Relaxed structures from a DFT study of interstitial F next to interstitial O in Ge (Fd-3m)

They can include metastable forms and reference structures, such as a clean host or a free molecule. Learned potentials proposed many of the starting structures, and made any amorphous part.

A periodic cell (FGe256O, charge -1), relaxed in r2SCAN:
258
Lattice="-11.3521 11.3521 11.3521 11.3521 -11.3521 11.3521 11.3521 11.3521 -11.3521" pbc="T T T"
Ge 8.508 8.513 -8.508
Ge 14.181 8.521 -8.522
Ge 11.333 11.357 -8.52
Ge 12.769 7.1 -7.095
Ge 9.939 9.926 -7.092
Ge 7.102 12.778 -7.088
Ge 8.511 5.676 -5.673
Ge 14.186 5.678 -5.678
Ge 5.672 8.511 -5.671
Ge 11.345 8.507 -5.67
Ge 8.517 11.345 -5.677
Ge 5.675 14.188 -5.672
Ge 7.092 4.26 -4.253
Ge 12.768 4.259 -4.257
Ge 4.25 7.093 -4.252
Ge 9.933 7.09 -4.251
Ge 7.093 9.934 -4.255
Ge 12.771 9.93 -4.257
Ge 4.255 12.772 -4.255
Ge 9.93 12.77 -4.256
Ge 14.187 2.845 -2.835
Ge 5.666 5.671 -2.83
Ge 11.349 5.672 -2.833
Ge 8.514 8.514 -2.838
Ge 14.188 8.513 -2.838
Ge 5.67 11.35 -2.837
Ge 2.836 14.189 -2.836
Ge 8.511 14.189 -2.839
Ge 7.095 1.418 -1.42
Ge 12.772 1.434 -1.403
Ge 4.253 4.26 -1.391
Ge 9.93 4.253 -1.416
Ge 15.61 4.261 -1.419
Ge 1.416 7.06 -1.398
Ge 7.096 7.098 -1.419
Ge 12.771 7.093 -1.418
Ge 4.251 9.928 -1.422
Ge 9.936 9.935 -1.42
Ge 7.092 12.772 -1.419
Ge 4.255 15.612 -1.42
Ge 8.511 -0.001 0.003
Ge 14.188 0.001 0.006
Ge 5.686 2.836 0.008
Ge 11.349 2.842 0.011
Ge 17.026 2.834 -0.004
Ge 8.514 5.677 0
Ge 14.191 5.677 0.002
Ge 2.974 5.806 0.037
Ge 0.007 8.499 0.008
Ge 11.354 8.515 0
Ge 5.734 8.576 -0.002
Ge 2.835 11.349 -0.002
Ge 8.538 11.378 -0.002
Ge 5.673 14.193 -0.001
Ge 2.836 17.032 -0.001
Ge -0.001 19.87 0.001
O 0.428 4.158 0.43
F 1.276 1.834 1.279
Ge 1.413 -1.406 1.414
Ge 7.093 -1.422 1.42
Ge 12.768 -1.419 1.423
Ge 21.171 1.334 1.425
Ge 4.258 1.419 1.412
Ge 9.93 1.417 1.424
Ge 15.61 1.418 1.421
Ge 7.097 4.264 1.426
Ge 12.772 4.256 1.421
Ge -1.4 7.06 1.418
Ge 9.935 7.093 1.415
Ge 4.361 7.192 1.449
Ge 1.421 9.93 1.423
Ge 7.133 9.973 1.421
Ge 4.251 12.773 1.412
Ge 1.407 15.613 1.409
Ge 1.651 4.581 1.653
Ge 8.512 -2.839 2.837
Ge 14.188 -2.837 2.841
Ge 5.675 0.004 2.832
Ge 11.349 -0.003 2.844
Ge 17.031 0.002 2.842
Ge 8.511 2.837 2.843
Ge 14.19 2.835 2.84
Ge 11.35 5.668 2.833
Ge 8.521 8.515 2.832
Ge -0.004 11.349 2.837
Ge 5.679 11.364 2.832
Ge -2.837 14.189 2.837
Ge 2.818 14.189 2.819
Ge -0.003 17.032 2.838
Ge 2.849 2.828 2.851
Ge 5.694 5.685 2.863
Ge 2.856 8.542 2.858
Ge 0.036 5.806 2.975
Ge 12.773 7.08 4.243
Ge 9.936 9.926 4.247
Ge 7.088 12.778 4.246
Ge 4.227 15.611 4.229
Ge 7.094 -4.256 4.258
Ge 12.77 -4.254 4.26
Ge 18.441 -4.26 4.258
Ge 4.251 -1.414 4.253
Ge 9.931 -1.425 4.262
Ge 15.61 -1.417 4.26
Ge 1.41 1.419 4.26
Ge 7.091 1.418 4.262
Ge 12.771 1.416 4.26
Ge -1.393 4.26 4.255
Ge 4.274 4.251 4.276
Ge 9.933 4.253 4.259
Ge 15.612 4.254 4.255
Ge -4.253 7.092 4.252
Ge 7.111 7.102 4.267
Ge -1.424 9.928 4.252
Ge 4.268 9.956 4.269
Ge -4.257 12.772 4.256
Ge 1.411 12.773 4.253
Ge -1.422 15.612 4.257
Ge 1.448 7.192 4.363
Ge 5.633 14.191 5.635
Ge 8.511 -5.673 5.679
Ge 14.184 -5.678 5.679
Ge 5.671 -2.834 5.673
Ge 11.346 -2.846 5.685
Ge 2.83 0.004 5.676
Ge 8.512 -0.003 5.679
Ge 14.188 -0.003 5.681
Ge 0.007 2.836 5.688
Ge 5.693 2.849 5.694
Ge 11.352 2.834 5.679
Ge -2.832 5.671 5.668
Ge 2.861 5.685 5.696
Ge 8.521 5.674 5.684
Ge 14.192 5.67 5.672
Ge -5.673 8.511 5.674
Ge 5.678 8.516 5.68
Ge 11.352 8.49 5.652
Ge -0.004 8.576 5.735
Ge -2.839 11.35 5.672
Ge 8.501 11.34 5.652
Ge 2.83 11.364 5.68
Ge -5.674 14.188 5.677
Ge -0.003 14.192 5.675
Ge 7.032 15.612 7.034
Ge 12.758 -7.09 7.096
Ge 4.256 -4.256 7.096
Ge 9.946 -4.276 7.116
Ge 7.097 -1.426 7.099
Ge 12.771 -1.426 7.099
Ge 4.261 1.418 7.093
Ge 9.933 1.414 7.099
Ge -4.255 4.26 7.094
Ge 1.424 4.264 7.099
Ge 7.108 4.256 7.11
Ge 12.771 4.256 7.095
Ge -1.42 7.098 7.097
Ge 4.265 7.102 7.113
Ge 9.937 7.092 7.096
Ge 15.609 7.092 7.091
Ge -4.257 9.934 7.094
Ge 7.092 9.932 7.094
Ge 12.769 9.897 7.059
Ge 1.419 9.973 7.135
Ge -7.09 12.778 7.103
Ge -1.421 12.772 7.094
Ge 4.245 12.778 7.09
Ge 9.902 12.759 7.064
Ge 11.33 11.304 8.44
Ge 8.415 14.174 8.416
Ge 14.183 -8.503 8.509
Ge 5.677 -5.673 8.513
Ge 8.516 -2.85 8.518
Ge 14.171 -2.857 8.524
Ge 0.002 -0.001 8.512
Ge 5.677 -0.003 8.513
Ge 11.35 -0.008 8.517
Ge 2.841 2.837 8.513
Ge 8.521 2.835 8.523
Ge -5.675 5.676 8.512
Ge -0.002 5.677 8.515
Ge 5.682 5.674 8.523
Ge 11.355 5.676 8.516
Ge -8.509 8.513 8.51
Ge -2.84 8.514 8.516
Ge 2.831 8.515 8.522
Ge 8.51 8.509 8.512
Ge -5.678 11.345 8.518
Ge 5.65 11.34 8.503
Ge -0.004 11.378 8.54
Ge -2.841 14.189 8.513
Ge 11.319 -5.732 8.552
Ge 9.849 -7.225 9.851
Ge 7.114 -4.276 9.948
Ge 4.261 -1.425 9.933
Ge 9.937 -1.432 9.939
Ge 1.423 1.417 9.932
Ge 7.097 1.414 9.935
Ge 12.768 1.416 9.933
Ge -1.418 4.253 9.932
Ge 4.258 4.253 9.935
Ge 9.934 4.258 9.936
Ge -4.253 7.09 9.935
Ge 1.413 7.093 9.937
Ge 7.094 7.092 9.938
Ge 12.771 7.1 9.931
Ge -7.094 9.926 9.941
Ge -1.421 9.935 9.938
Ge 4.245 9.926 9.938
Ge 9.924 9.928 9.926
Ge 7.062 12.759 9.904
Ge 11.221 -8.787 11.222
Ge 8.551 -5.732 11.321
Ge 5.683 -2.846 11.347
Ge 11.348 2.836 11.349
Ge -5.672 8.507 11.347
Ge 8.439 11.305 11.331
Ge -8.522 11.357 11.335
Ge 2.842 -0.003 11.35
Ge 8.515 -0.008 11.352
Ge 0.009 2.842 11.35
Ge 5.677 2.834 11.353
Ge -2.834 5.672 11.351
Ge 2.831 5.668 11.352
Ge 8.515 5.676 11.357
Ge -0.002 8.515 11.356
Ge 5.651 8.49 11.354
Ge 7.094 -7.09 12.76
Ge 4.259 -4.254 12.771
Ge 1.421 -1.419 12.77
Ge 7.097 -1.426 12.772
Ge -1.405 1.434 12.774
Ge 4.258 1.416 12.773
Ge 9.931 1.416 12.769
Ge -4.259 4.259 12.77
Ge 1.419 4.256 12.774
Ge 7.093 4.256 12.773
Ge -7.096 7.1 12.771
Ge -1.42 7.093 12.773
Ge 4.241 7.08 12.775
Ge 9.929 7.1 12.772
Ge 7.058 9.898 12.77
Ge 8.507 -8.503 14.185
Ge 5.677 -5.678 14.185
Ge 8.522 -2.857 14.172
Ge 2.839 -2.837 14.19
Ge 0.004 0.001 14.189
Ge 5.679 -0.003 14.189
Ge -2.836 2.845 14.189
Ge 2.838 2.835 14.192
Ge -5.68 5.678 14.188
Ge 0.001 5.677 14.192
Ge 5.671 5.67 14.194
Ge 4.259 -1.417 15.612
Ge 1.419 1.418 15.612
Ge -1.421 4.261 15.611
Ge 4.253 4.254 15.614
Ge 2.84 0.002 17.033
Ge -0.006 2.834 17.028
Ge 1.423 1.334 21.173
